Relaxed structures from a DFT study of these cases:
- an O vacancy with added N near the interface of amorphous SiO2 on amorphous InGaZnO4
- an O vacancy near the interface of amorphous SiO2 on amorphous InGaZnO4

They can include metastable forms and reference structures, such as a clean host or a free molecule. Learned potentials proposed many of the starting structures, and made any amorphous part.

A periodic cell (Ga20In20NO149Si35Zn20, net moment 1 μB), relaxed in r2SCAN:
245
Lattice="11 0 0 0 11 0 0 0 26.3236" pbc="T T T"
Si 9.327 10.07 0.102
O 4.762 10.267 0.058
O 7.636 9.939 0.191
O 9.773 0.544 0.429
O 6.758 1.855 0.382
O 4.671 3.692 0.504
O 1.562 7.461 0.514
Zn 8.851 2.142 0.623
Zn 0.439 5.797 0.62
Ga 6.29 0.132 0.735
N 2.263 2.595 0.771
O 2.101 10.396 0.8
In 5.396 5.741 0.906
O 9.534 6.031 1
O 6.644 7.419 1.138
O 10.015 9.029 1.169
In 8.623 7.581 1.903
Ga 0.928 8.731 1.896
Zn 2.896 3.939 2.095
In 1.89 1.012 2.186
O 9.019 3.219 2.206
O 0.985 4.767 2.257
O 6.041 10.78 2.497
O 4.275 5.382 2.66
Zn 4.601 9.388 2.714
O 2.702 8.467 2.838
Ga 10.642 3.618 2.918
O 10.95 7.499 3.095
O 0.732 10.271 3.131
O 5.988 2.838 3.159
O 0.445 2.031 3.348
O 3.489 10.952 3.322
Zn 7.838 2.476 3.503
O 3.153 2.582 3.53
Zn 3.646 6.989 3.738
O 8.14 8.55 3.676
Ga 5.526 4.497 3.79
O 6.984 5.62 3.932
Zn 7.378 10.289 3.883
In 5.008 1.221 4.026
Zn 0.744 5.93 3.967
Ga 2.232 9.859 4.162
O 8.545 0.815 4.254
O 5.118 8.212 4.255
O 10.314 4.527 4.549
In 10.636 0.613 4.666
In 9.935 8.189 4.795
O 2.411 6.125 4.931
Zn 6.811 7.401 4.873
Ga 2.549 2.213 5.224
O 6.126 10.882 5.283
O 1.748 0.558 5.416
In 8.347 4.939 5.424
O 4.755 4.578 5.46
O 7.266 3.128 5.581
O 2.653 9.009 5.705
O 10.588 9.837 5.768
O 8.579 6.964 5.862
O 4.257 1.891 5.961
Zn 5.008 9.304 5.977
O 0.187 6.991 6.089
O 10.105 1.852 6.326
O 1.853 3.564 6.324
Ga 3.15 4.985 6.291
In 7.921 1.232 6.378
Zn 10.848 3.651 6.357
Ga 1.888 7.529 6.512
Ga 5.612 3.483 6.744
O 6.199 7.929 6.941
O 9.433 4.771 7.308
In 1.992 10.481 7.267
O 3.021 6.398 7.441
Ga 10 6.618 7.504
O 8.167 10.477 7.454
O 6.136 1.809 7.633
O 6.594 4.897 7.643
Zn 10.036 9.815 7.641
O 4.233 10.132 7.59
Ga 4.503 0.951 7.692
O 4.003 3.908 7.916
Ga 7.509 8.81 7.884
O 2.736 1.26 8.226
O 1.552 8.607 8.168
O 9.211 8.11 8.289
Zn 10.357 1.649 8.362
Zn 5.644 6.588 8.352
O 8.488 2.212 8.465
Ga 2.384 3.037 8.451
O 0.31 10.983 8.474
Ga 7.951 4.019 8.612
O 0.545 3.239 8.764
O 0.359 6.141 8.768
Ga 6.817 1.457 9.424
In 2.274 6.956 9.397
O 4.344 7.616 9.487
O 6.837 9.078 9.597
O 5.026 0.699 9.703
Ga 10.762 4.669 9.662
Zn 4.831 4.099 9.849
In 4.755 9.595 9.753
O 6.616 3.291 9.93
O 8.93 4.896 9.937
Zn 0.911 9.641 9.985
O 3.12 3.036 10.25
O 6.26 6.08 10.419
O 3.458 5.556 10.581
O 2.829 10.107 10.733
O 7.666 0.685 10.864
In 8.353 9.611 10.901
O 10.299 10.319 10.856
In 3.124 1.118 10.956
O 1.37 7.997 11.081
Ga 7.907 5.84 11.218
O 0.521 4.971 11.323
Ga 4.761 6.723 11.31
O 9.756 2.515 11.412
Zn 2.348 4.263 11.53
O 8.944 7.297 11.654
Ga 10.558 0.892 11.817
In 7.728 2.658 11.816
O 1.257 1.594 11.953
O 4.753 8.496 12.026
O 5.698 2.503 12.346
In 0.125 6.904 12.342
Zn 10.56 3.831 12.606
O 7.592 4.642 12.588
In 2.684 8.93 12.714
O 7.566 9.469 12.828
O 3.588 1.098 13.039
O 4.556 5.716 13.069
O 9.912 0.057 13.404
O 2.174 6.865 13.383
Si 5.09 1.526 13.525
O 2.439 4.166 13.46
Zn 8.499 7.886 13.546
Ga 5.747 9.189 13.514
O 5.916 0.126 13.649
O 10.215 5.496 13.632
Zn 7.896 0.203 13.71
O 10.393 8.39 13.685
O 1.358 10.163 13.742
In 5.936 4.211 13.89
Si 3.103 5.622 13.888
In 1.889 2.022 13.976
O 8.201 2.098 14.004
O 10.845 2.683 14.136
Si 10.824 9.886 14.131
O 6.623 7.733 14.379
O 4.067 9.206 14.492
O 5.069 2.522 14.773
Si 9.451 2.545 14.967
Si 9.744 5.449 15.178
O 8.639 6.644 15.4
O 9.075 4.024 15.529
O 6.346 5.283 15.533
O 3.414 5.648 15.477
Si 6.985 6.719 15.608
O 10.371 10.027 15.698
O 2.091 2.015 15.958
O 0.029 5.683 16.113
Si 4.043 9.678 16.06
O 9.709 1.547 16.209
O 5.379 10.564 16.267
O 7.895 10.749 16.448
O 2.737 10.515 16.481
Si 9.498 0.003 16.64
O 4.388 3.733 17.044
Si 3.585 5.11 17
O 6.635 7.404 17.025
Si 2.465 0.999 17.121
O 4.192 8.439 17.074
Si 6.51 0.17 17.222
O 6.312 1.771 17.355
O 2.086 4.942 17.615
Si 0.575 5.515 17.611
Si 4.966 2.517 17.905
Si 5.243 7.494 17.856
O 3.789 1.409 17.984
O 4.446 6.101 17.961
O 1.269 0.92 18.208
O 0.568 7.012 18.244
O 9.916 10.761 18.173
O 10.588 4.557 18.477
O 6.476 10.534 18.714
Si 10.918 0.705 19.036
O 10.084 2.073 19.275
O 5.721 8.078 19.3
O 5.381 3.082 19.376
O 2.606 8.128 19.568
Si 10.364 3.581 19.745
Si 1.166 7.391 19.682
Si 5.87 9.601 19.878
O 4.348 9.981 20.308
O 3.16 4 20.415
O 0.269 0.028 20.453
O 1.375 6.026 20.507
O 0.175 8.391 20.48
Si 4.746 3.849 20.63
O 0.691 3.512 20.655
O 9.158 4.123 20.706
O 5.297 5.366 20.815
Si 3.34 8.837 20.835
Si 1.809 4.58 21.051
O 6.729 9.732 21.234
Si 0.613 9.718 21.316
O 4.075 7.667 21.703
O 2.188 9.581 21.69
O 5.029 3.016 21.986
Si 5.048 6.414 22.021
Si 8.869 3.943 22.286
O 6.516 6.956 22.382
O 7.609 2.971 22.511
O 1.941 4.755 22.645
O 10.841 9.801 22.712
O 6.083 0.801 22.82
Si 6.758 10.33 22.76
O 8.934 8.005 22.851
Si 6.158 2.398 22.954
O 10.208 3.418 23.027
O 8.544 5.375 23.04
O 8.34 10.571 23.075
Si 7.869 6.86 23.217
O 4.41 5.577 23.283
Si 9.448 9.453 23.405
Si 2.964 5.059 23.84
O 6.097 9.345 23.836
O 5.841 2.849 24.479
Si 10.597 3.444 24.606
O 3.047 3.65 24.653
O 2.395 6.307 24.718
O 7.571 6.906 24.821
O 0.776 2.366 24.881
O 9.705 9.416 24.991
O 3.03 0.901 25.127
O 2.849 9.053 25.066
O 10.922 4.938 25.192
O 9.167 3.158 25.35
Si 2.326 2.377 25.377
In 8.714 5.263 25.634
In 6.183 8.427 25.642
Si 2.763 7.542 25.704
Si 3.161 10.44 25.897
Si 5.991 3.171 26.054
O 4.314 7.249 26.189
O 6.904 4.517 26.306

A periodic cell (Ga20In20NO149Si35Zn20, charge +1), relaxed in r2SCAN:
245
Lattice="11 0 0 0 11 0 0 0 26.3236" pbc="T T T"
O 6.354 4.44 0.1
O 7.663 9.969 0.135
Si 9.351 10.052 0.054
O 9.856 0.528 0.25
O 6.889 1.826 0.416
O 1.489 7.574 0.518
O 4.481 2.417 0.63
Zn 0.294 5.929 0.611
Ga 6.311 0.127 0.735
Zn 8.935 2.066 0.657
N 3.017 2.758 0.735
O 2.301 10.637 0.802
In 5.375 6.036 1.036
O 9.357 6.001 1.066
O 6.671 7.588 1.108
O 9.992 9.07 1.21
In 8.619 7.641 1.954
Ga 0.869 8.72 1.978
In 2.094 1.163 2.176
O 8.964 3.232 2.182
O 0.907 4.785 2.174
Zn 2.744 4.082 2.262
O 6.022 10.733 2.476
O 4.277 5.359 2.622
Zn 4.576 9.398 2.75
O 2.697 8.493 2.844
Ga 10.598 3.618 2.867
O 0.415 1.997 3.129
O 5.953 2.839 3.138
O 10.883 7.474 3.105
O 0.741 10.271 3.115
O 3.516 10.988 3.389
Zn 7.812 2.49 3.497
O 3.079 2.646 3.583
O 8.112 8.559 3.729
Ga 5.527 4.493 3.8
Zn 3.597 7.037 3.824
O 6.968 5.636 3.911
Zn 7.378 10.305 3.875
Zn 0.661 5.918 4.031
In 5.05 1.225 4.067
O 8.547 0.827 4.215
Ga 2.215 9.909 4.174
O 5.104 8.197 4.27
O 10.303 4.481 4.525
In 10.648 0.637 4.584
O 2.401 5.986 4.826
In 9.912 8.217 4.83
Zn 6.801 7.392 4.923
Ga 2.568 2.216 5.295
O 6.145 10.873 5.289
O 1.73 0.578 5.403
In 8.337 4.922 5.419
O 7.256 3.117 5.541
O 4.758 4.583 5.461
O 2.625 9.007 5.694
O 10.587 9.874 5.75
O 8.591 6.934 5.857
O 4.28 1.898 5.969
Zn 5.019 9.305 5.997
O 0.197 6.978 6.056
O 10.122 1.843 6.283
Ga 3.139 4.997 6.278
In 7.951 1.243 6.373
O 1.852 3.568 6.363
Zn 10.852 3.64 6.374
Ga 1.839 7.589 6.576
Ga 5.604 3.492 6.761
O 6.222 7.933 6.944
O 9.447 4.759 7.286
In 1.994 10.505 7.273
O 2.995 6.426 7.396
Ga 9.998 6.603 7.491
O 8.167 10.489 7.456
O 6.15 1.815 7.624
O 6.625 4.899 7.616
Zn 10.04 9.845 7.635
O 4.221 10.132 7.583
Ga 4.521 0.945 7.726
O 4.011 3.939 7.919
Ga 7.523 8.822 7.903
O 2.744 1.286 8.19
O 9.235 8.119 8.247
O 1.539 8.628 8.182
Zn 10.369 1.661 8.366
O 8.505 2.219 8.436
Zn 5.681 6.586 8.374
O 0.318 -0.001 8.473
Ga 2.392 3.058 8.458
Ga 7.958 4.018 8.616
O 0.375 6.138 8.74
O 0.549 3.244 8.774
Ga 6.832 1.457 9.412
In 2.282 6.954 9.404
O 4.347 7.609 9.465
O 6.852 9.066 9.612
O 5.033 0.693 9.688
Ga 10.767 4.682 9.662
In 4.766 9.584 9.781
O 6.631 3.289 9.919
Zn 4.843 4.093 9.874
O 8.935 4.93 9.909
Zn 0.905 9.653 10.006
O 3.131 3.032 10.248
O 6.257 6.066 10.413
O 3.454 5.553 10.579
O 2.831 10.113 10.725
O 7.668 0.683 10.843
In 8.354 9.625 10.941
O 10.297 10.341 10.856
In 3.112 1.121 10.976
O 1.37 7.998 11.073
Ga 7.91 5.835 11.22
O 0.518 4.985 11.321
Ga 4.761 6.712 11.316
O 9.745 2.528 11.408
Zn 2.337 4.255 11.528
O 8.94 7.297 11.662
Ga 10.553 0.909 11.832
In 7.72 2.625 11.838
O 1.251 1.618 11.956
O 4.764 8.5 11.996
O 5.678 2.505 12.327
In 0.13 6.912 12.354
Zn 10.542 3.85 12.606
O 7.599 4.627 12.578
In 2.686 8.93 12.711
O 7.582 9.475 12.866
O 3.574 1.099 13.048
O 4.554 5.713 13.062
O 9.905 0.063 13.41
O 2.179 6.865 13.373
Si 5.082 1.525 13.514
O 2.436 4.163 13.453
Ga 5.751 9.186 13.502
O 5.911 0.127 13.619
Zn 8.504 7.876 13.562
O 10.237 5.508 13.656
O 10.399 8.4 13.687
O 1.359 10.177 13.715
Zn 7.889 0.181 13.835
In 5.938 4.206 13.886
Si 3.1 5.618 13.883
In 1.879 2.031 13.994
O 8.192 2.095 14.014
O 10.833 2.695 14.127
Si 10.832 9.898 14.126
O 6.6 7.711 14.357
O 4.062 9.203 14.458
O 5.072 2.517 14.763
Si 9.445 2.559 14.966
Si 9.738 5.456 15.195
O 8.629 6.654 15.387
O 9.053 4.034 15.521
O 6.345 5.269 15.528
O 3.4 5.634 15.47
Si 6.97 6.711 15.593
O 10.405 10.049 15.699
O 2.046 2.008 15.981
Si 4.038 9.674 16.028
O 9.722 1.572 16.213
O 10.993 5.667 16.171
O 5.384 10.55 16.22
O 7.904 10.779 16.336
O 2.739 10.516 16.446
Si 9.509 0.024 16.618
O 4.397 3.724 17.035
Si 3.569 5.085 16.991
O 6.616 7.394 17.008
O 4.181 8.431 17.032
Si 2.451 0.979 17.125
Si 6.523 0.167 17.157
O 6.307 1.76 17.325
O 2.075 4.869 17.605
Si 0.577 5.48 17.654
Si 5.218 7.485 17.827
Si 4.965 2.501 17.893
O 4.407 6.1 17.945
O 3.783 1.398 17.973
O 1.272 0.839 18.229
O 9.865 10.78 18.163
O 0.638 6.979 18.273
O 10.591 4.559 18.567
O 6.545 10.501 18.631
Si 10.91 0.658 19.05
O 10.144 2.055 19.332
O 5.701 8.079 19.264
O 5.391 3.061 19.365
O 2.666 8.206 19.529
Si 1.294 7.356 19.683
Si 10.385 3.561 19.824
Si 5.92 9.602 19.811
O 4.422 10.055 20.267
O 1.659 5.982 20.442
O 0.205 10.92 20.45
O 3.186 3.765 20.585
Si 4.79 3.81 20.645
O 0.278 8.267 20.553
O 5.174 5.387 20.74
O 0.695 3.55 20.754
O 9.177 4.03 20.827
Si 3.399 8.922 20.791
Si 1.887 4.543 21.106
O 6.822 9.708 21.14
Si 0.648 9.65 21.329
O 4.152 7.763 21.658
O 2.24 9.645 21.659
Si 5.073 6.469 21.933
O 5.27 3.072 21.998
O 6.599 6.88 22.235
Si 8.945 3.843 22.415
O 7.785 2.77 22.708
O 1.966 4.829 22.698
O 10.886 9.68 22.737
Si 6.816 10.252 22.678
O 6.126 0.716 22.782
O 8.964 7.861 22.922
Si 6.263 2.3 22.987
O 8.48 5.248 23.142
O 8.385 10.448 23.072
O 10.316 3.428 23.185
Si 7.842 6.753 23.218
O 4.452 5.716 23.255
Si 9.488 9.324 23.415
O 6.111 9.223 23.685
Si 3.025 5.215 23.835
O 5.834 2.692 24.515
O 3.241 3.826 24.678
O 2.425 6.435 24.732
Si 10.635 3.646 24.763
O 7.394 6.801 24.807
O 2.995 1.029 24.982
O 9.726 9.279 25.007
O 2.804 9.186 25.073
O 10.8 5.19 25.205
O 0.895 2.721 25.258
Si 2.505 2.55 25.389
O 9.193 3.282 25.497
In 6.171 8.521 25.561
Si 2.712 7.686 25.726
In 8.436 5.216 25.76
Si 3.225 10.604 25.808
Si 5.833 2.909 26.103
O 4.855 10.381 26.158
O 4.259 7.421 26.267

A periodic cell (Ga20In20NO149Si35Zn20, charge +3), relaxed in r2SCAN:
245
Lattice="11 0 0 0 11 0 0 0 26.3236" pbc="T T T"
Si 9.375 10.055 0.024
O 9.775 0.58 0.125
N 1.68 2.412 0.132
O 4.331 7.554 0.089
O 4.368 2.641 0.192
O 6.315 4.442 0.182
O 7.702 9.881 0.214
O 6.891 1.817 0.435
Zn 8.942 2.15 0.621
O 1.554 7.633 0.568
Zn 0.445 5.946 0.654
Ga 6.383 0.087 0.754
O 2.56 10.896 0.764
O 6.942 7.238 0.904
O 9.542 6.095 1.017
In 5.306 6.059 1.135
O 10.062 9.15 1.217
In 8.744 7.675 1.995
Ga 0.84 8.724 2.043
O 8.867 3.307 2.15
In 1.9 1.171 2.235
O 0.841 4.811 2.248
O 5.959 10.72 2.473
O 4.268 5.409 2.717
Zn 4.458 9.457 2.779
Ga 10.486 3.689 2.888
O 2.61 8.531 2.917
Zn 2.556 4.437 3.044
O 5.867 2.843 3.092
O 0.736 10.373 3.064
O 0.255 2.049 3.177
O 10.793 7.557 3.181
O 3.445 0.033 3.45
Zn 7.745 2.501 3.469
O 2.942 2.631 3.531
O 8.039 8.562 3.717
Ga 5.527 4.49 3.834
O 6.941 5.649 3.945
Zn 7.31 10.309 3.892
Zn 3.504 7.117 3.972
In 5.02 1.231 4.078
O 8.47 0.842 4.2
Zn 0.459 5.995 4.197
Ga 2.131 9.979 4.244
O 5.04 8.235 4.286
In 10.551 0.683 4.63
O 10.179 4.505 4.563
O 2.349 5.743 4.624
Zn 6.73 7.396 4.942
In 9.781 8.284 4.919
Ga 2.518 2.204 5.307
O 6.095 10.888 5.309
O 1.65 0.59 5.429
O 7.154 3.115 5.506
O 4.692 4.593 5.465
In 8.234 4.924 5.506
O 2.548 8.998 5.71
O 10.598 9.9 5.766
O 8.527 6.949 5.902
O 4.23 1.92 5.953
O 0.149 6.987 6.047
Zn 4.981 9.326 6.033
O 10.023 1.861 6.315
O 1.78 3.568 6.33
Ga 3.064 4.992 6.293
In 7.865 1.267 6.388
Zn 10.789 3.639 6.414
Ga 1.705 7.695 6.689
Ga 5.525 3.505 6.776
O 6.18 7.946 6.952
O 9.4 4.771 7.315
O 2.888 6.469 7.316
In 1.944 10.55 7.323
O 8.136 10.473 7.381
Ga 9.938 6.604 7.521
O 6.081 1.845 7.641
O 6.595 4.901 7.594
O 4.149 10.148 7.59
Zn 9.998 9.898 7.674
Ga 4.477 0.949 7.753
O 3.926 3.989 7.912
Ga 7.488 8.835 7.913
O 2.707 1.327 8.174
O 9.212 8.148 8.245
O 1.472 8.682 8.255
Zn 10.291 1.689 8.424
Zn 5.675 6.599 8.4
O 0.27 0.05 8.5
O 8.429 2.228 8.457
Ga 2.338 3.08 8.492
Ga 7.892 4.027 8.66
O 0.347 6.157 8.732
O 0.495 3.274 8.76
In 2.254 6.952 9.428
O 4.301 7.61 9.438
Ga 6.761 1.481 9.452
O 6.825 9.103 9.617
O 4.984 0.696 9.698
Ga 10.725 4.707 9.673
In 4.731 9.578 9.819
O 6.566 3.314 9.938
Zn 4.787 4.104 9.912
O 8.896 4.958 9.913
Zn 0.86 9.667 10.069
O 3.091 3.033 10.258
O 6.24 6.1 10.405
O 3.428 5.552 10.581
O 2.794 10.12 10.732
O 7.621 0.699 10.861
O 10.251 10.373 10.864
In 3.064 1.125 11.007
In 8.318 9.637 10.983
O 1.347 7.998 11.085
Ga 7.883 5.86 11.239
O 0.489 5 11.321
Ga 4.74 6.71 11.328
O 9.719 2.542 11.4
Zn 2.298 4.255 11.546
O 8.911 7.323 11.673
Ga 10.523 0.927 11.864
In 7.705 2.616 11.886
O 1.219 1.647 11.969
O 4.753 8.511 11.972
O 5.647 2.516 12.338
In 0.116 6.921 12.38
Zn 10.511 3.864 12.613
O 7.575 4.633 12.577
In 2.671 8.931 12.73
O 7.574 9.489 12.915
O 4.541 5.712 13.043
O 3.543 1.1 13.063
O 9.872 0.073 13.428
O 2.17 6.869 13.369
Si 5.054 1.517 13.515
O 2.42 4.168 13.462
Ga 5.741 9.177 13.502
O 5.889 0.129 13.614
Zn 8.498 7.881 13.59
O 10.226 5.515 13.668
O 10.388 8.415 13.695
O 1.338 10.2 13.684
In 5.924 4.222 13.893
Si 3.09 5.623 13.881
Zn 7.861 0.175 13.955
In 1.848 2.041 14.017
O 8.164 2.106 14.037
O 10.8 2.701 14.12
Si 10.821 9.915 14.13
O 6.576 7.669 14.319
O 4.061 9.175 14.441
O 5.053 2.526 14.754
Si 9.425 2.575 14.985
Si 9.734 5.469 15.213
O 8.62 6.67 15.382
O 9.04 4.051 15.533
O 6.352 5.257 15.541
O 3.428 5.647 15.454
Si 6.96 6.707 15.587
O 10.427 10.068 15.707
O 1.991 1.993 16.001
Si 4.039 9.652 16.014
O 9.715 1.589 16.226
O 10.981 5.682 16.192
O 5.397 10.514 16.194
O 7.909 10.792 16.271
O 2.742 10.509 16.384
Si 9.513 0.035 16.616
O 4.404 3.71 16.992
Si 3.586 5.079 16.97
O 6.604 7.415 16.983
O 4.164 8.421 17.028
Si 6.528 0.154 17.127
Si 2.437 0.94 17.113
O 6.294 1.743 17.291
O 2.09 4.84 17.558
Si 0.604 5.468 17.658
Si 5.214 7.483 17.82
O 3.773 1.378 17.939
Si 4.95 2.485 17.86
O 4.42 6.088 17.928
O 1.287 0.718 18.228
O 9.825 10.772 18.163
O 0.69 6.962 18.291
O 10.647 4.521 18.578
O 6.593 10.486 18.594
Si 10.929 0.568 19.06
O 5.716 8.081 19.248
O 5.349 3.05 19.33
O 10.253 2.001 19.374
O 2.73 8.242 19.514
Si 1.418 7.305 19.677
Si 10.494 3.512 19.83
Si 5.969 9.602 19.785
O 1.921 5.898 20.287
O 4.488 10.081 20.267
O 0.195 10.766 20.428
Si 4.878 3.801 20.655
O 5.147 5.402 20.654
O 0.413 8.114 20.66
O 0.801 3.552 20.766
Si 3.464 8.946 20.784
O 3.295 3.643 20.898
O 9.303 3.946 20.866
Si 1.989 4.542 21.132
O 6.89 9.701 21.105
Si 0.715 9.558 21.352
O 4.22 7.784 21.65
O 2.306 9.653 21.667
O 5.627 3.149 21.925
Si 5.113 6.46 21.871
O 6.667 6.801 22.142
Si 9.096 3.785 22.447
Si 6.884 10.232 22.642
O 1.913 5.051 22.678
O 6.217 0.711 22.777
O 8.037 2.633 22.803
O 10.963 9.619 22.772
O 9.02 7.819 22.887
Si 6.472 2.281 22.952
O 8.612 5.208 23.084
Si 7.915 6.679 23.119
O 8.452 10.41 23.052
O 4.478 5.693 23.194
O 10.463 3.401 23.313
Si 9.539 9.274 23.396
O 6.163 9.207 23.646
Si 3.024 5.303 23.792
O 5.993 2.751 24.457
O 3.124 3.841 24.574
O 7.379 6.758 24.676
O 3.257 0.985 24.791
O 2.605 6.501 24.798
Si 10.596 3.803 24.854
O 9.722 9.229 25.008
O 2.858 9.227 25.113
O 0.388 5.076 25.281
Si 3.188 2.484 25.398
In 6.278 8.465 25.5
O 9.158 3.606 25.582
Si 2.791 7.749 25.797
Si 3.405 10.626 25.753
O 0.525 2.642 26.008
Si 5.922 2.919 26.045
In 8.168 5.416 26.038
O 5.009 10.362 26.081

A periodic cell (Ga20In20NO149Si35Zn20, charge +3), relaxed in r2SCAN:
245
Lattice="11 0 0 0 11 0 0 0 26.3236" pbc="T T T"
Si 9.348 10.066 0.029
O 9.743 0.595 0.104
O 4.211 2.747 0.084
O 6.287 4.459 0.135
O 4.334 7.62 0.147
O 7.669 9.913 0.2
O 6.787 1.859 0.434
O 0.911 2.38 0.533
Zn 8.905 2.148 0.632
O 1.542 7.609 0.572
Zn 0.465 5.894 0.689
O 2.547 0.014 0.775
Ga 6.34 0.11 0.752
O 9.554 6.112 0.865
O 6.946 7.253 0.891
In 5.321 6.083 1.159
O 10.035 9.161 1.224
In 8.752 7.632 1.959
Ga 0.816 8.68 2.055
O 8.854 3.261 2.182
O 0.818 4.753 2.283
In 1.903 1.089 2.362
O 5.94 10.691 2.466
O 4.257 5.362 2.697
Zn 4.461 9.405 2.795
Ga 10.474 3.615 2.933
O 2.586 8.481 2.926
O 5.848 2.793 3.098
Zn 2.55 4.389 3.065
O 0.725 10.312 3.095
O 10.759 7.489 3.154
O 0.267 2.002 3.28
Zn 7.727 2.457 3.504
O 3.442 10.957 3.497
O 2.944 2.583 3.563
O 8.034 8.518 3.69
Ga 5.51 4.445 3.827
O 6.927 5.602 3.932
Zn 7.296 10.263 3.892
Zn 3.489 7.07 3.984
In 5.012 1.185 4.101
O 8.459 0.791 4.222
Zn 0.439 5.941 4.215
O 5.034 8.175 4.274
Ga 2.117 9.899 4.281
O 10.152 4.461 4.586
O 2.336 5.695 4.629
In 10.533 0.622 4.689
Zn 6.721 7.357 4.931
In 9.757 8.236 4.91
Ga 2.505 2.157 5.348
O 6.071 10.822 5.308
O 1.653 0.531 5.452
O 7.143 3.065 5.508
O 4.679 4.551 5.461
In 8.202 4.888 5.523
O 2.582 8.921 5.728
O 10.643 9.813 5.766
O 8.5 6.916 5.893
O 4.227 1.884 5.969
O 0.132 6.94 6.042
Zn 4.956 9.276 6.048
O 10.013 1.814 6.349
O 1.762 3.534 6.339
Ga 3.057 4.95 6.306
In 7.859 1.233 6.419
Zn 10.771 3.595 6.441
Ga 1.686 7.645 6.7
Ga 5.51 3.468 6.784
O 6.163 7.91 6.957
O 9.382 4.737 7.32
O 2.875 6.426 7.328
O 8.167 10.398 7.307
In 1.948 10.505 7.353
Ga 9.931 6.56 7.532
O 6.591 4.869 7.576
O 4.138 10.12 7.61
O 6.073 1.805 7.653
Zn 10.016 9.826 7.677
Ga 4.461 0.923 7.776
O 3.914 3.953 7.913
Ga 7.48 8.801 7.907
O 2.687 1.306 8.165
O 9.196 8.096 8.249
O 1.442 8.641 8.254
Zn 5.662 6.576 8.41
O 0.258 0.006 8.508
Zn 10.272 1.644 8.466
O 8.414 2.199 8.472
Ga 2.319 3.054 8.507
Ga 7.882 4.005 8.666
O 0.346 6.113 8.728
O 0.474 3.241 8.77
In 2.24 6.93 9.444
O 4.284 7.599 9.444
Ga 6.731 1.476 9.478
O 6.823 9.125 9.602
O 4.956 0.687 9.715
Ga 10.714 4.678 9.69
In 4.724 9.563 9.844
O 6.547 3.313 9.931
Zn 4.768 4.08 9.939
O 8.885 4.949 9.911
Zn 0.844 9.666 10.098
O 3.07 3.017 10.265
O 6.24 6.109 10.399
O 3.428 5.533 10.589
O 2.779 10.116 10.744
O 7.602 0.699 10.873
O 10.239 10.39 10.879
In 3.058 1.118 11.043
In 8.305 9.651 10.99
O 1.332 7.991 11.082
Ga 7.879 5.857 11.243
O 0.484 4.999 11.327
Ga 4.738 6.703 11.334
O 9.7 2.546 11.405
Zn 2.286 4.244 11.56
O 8.909 7.32 11.673
Ga 10.513 0.94 11.89
In 7.684 2.612 11.903
O 1.209 1.659 11.985
O 4.75 8.512 11.967
O 5.621 2.519 12.321
In 0.101 6.928 12.387
Zn 10.488 3.873 12.618
O 7.56 4.633 12.579
In 2.665 8.934 12.741
O 7.572 9.494 12.916
O 4.538 5.72 13.047
O 3.53 1.111 13.091
O 9.867 0.081 13.449
O 2.164 6.878 13.363
Si 5.05 1.533 13.521
O 2.419 4.179 13.474
Ga 5.741 9.192 13.496
O 5.886 0.141 13.598
Zn 8.489 7.885 13.587
O 10.213 5.524 13.671
O 10.381 8.421 13.71
O 1.331 10.202 13.69
In 5.913 4.216 13.915
Si 3.088 5.637 13.882
Zn 7.851 0.18 13.969
In 1.841 2.062 14.039
O 8.159 2.115 14.046
O 10.792 2.715 14.124
Si 10.816 9.92 14.145
O 6.556 7.683 14.321
O 4.058 9.201 14.434
O 5.061 2.519 14.772
Si 9.419 2.592 14.99
Si 9.717 5.486 15.215
O 8.605 6.685 15.379
O 9.03 4.066 15.54
O 6.338 5.272 15.549
O 3.419 5.68 15.454
Si 6.945 6.722 15.584
O 10.431 10.084 15.727
O 1.955 2.016 16.024
Si 4.039 9.685 16.004
O 9.72 1.614 16.236
O 10.962 5.709 16.195
O 5.397 10.547 16.192
O 7.912 10.823 16.265
O 2.74 10.538 16.375
Si 9.516 0.062 16.624
O 4.387 3.741 16.993
Si 3.575 5.112 16.97
O 6.602 7.434 16.983
O 4.165 8.451 17.014
Si 6.531 0.192 17.117
Si 2.43 0.96 17.118
O 6.293 1.778 17.297
O 2.076 4.873 17.551
Si 0.595 5.511 17.656
Si 4.939 2.513 17.85
Si 5.21 7.514 17.809
O 3.771 1.4 17.933
O 4.405 6.125 17.928
O 9.818 10.822 18.179
O 1.299 0.718 18.251
O 0.691 7.014 18.271
O 10.641 4.577 18.597
O 6.62 10.521 18.582
Si 10.934 0.598 19.076
O 5.712 8.125 19.235
O 5.319 3.076 19.327
O 10.297 2.047 19.408
O 2.732 8.333 19.474
Si 1.445 7.363 19.64
Si 10.52 3.566 19.849
Si 5.982 9.644 19.767
O 2.002 5.955 20.204
O 4.506 10.154 20.239
O 0.181 10.786 20.446
O 5.194 5.454 20.607
Si 4.912 3.855 20.654
O 0.448 8.133 20.665
Si 3.48 9.018 20.747
O 0.84 3.644 20.766
O 9.328 3.983 20.901
O 3.339 3.727 20.989
Si 2.026 4.644 21.115
O 6.898 9.721 21.093
Si 0.732 9.582 21.357
O 4.261 7.853 21.589
O 2.327 9.703 21.655
Si 5.163 6.535 21.803
O 5.727 3.214 21.892
O 6.724 6.844 22.085
Si 9.135 3.821 22.482
O 1.913 5.253 22.627
Si 6.91 10.258 22.625
O 6.258 0.748 22.744
O 10.995 9.625 22.788
Si 6.509 2.315 22.942
O 8.087 2.667 22.879
O 9.055 7.827 22.902
O 8.482 10.424 23.024
O 4.526 5.798 23.136
Si 7.926 6.711 23.115
O 8.626 5.229 23.153
O 10.539 3.467 23.297
Si 9.561 9.291 23.399
O 6.189 9.241 23.641
Si 3.071 5.408 23.715
O 3.212 3.873 24.325
O 5.962 2.755 24.433
O 7.348 6.776 24.658
O 3.136 1.022 24.756
O 2.687 6.547 24.802
Si 10.782 3.721 24.853
O 9.709 9.247 25.013
Si 3.096 2.57 25.208
O 2.811 9.273 25.169
O 0.685 4.916 25.365
In 6.272 8.49 25.497
O 9.37 3.588 25.643
N 1.208 2.701 25.707
Si 2.799 7.782 25.828
Si 3.36 10.694 25.763
In 8.175 5.358 25.931
Si 5.82 2.947 26.013
O 4.969 10.447 26.036
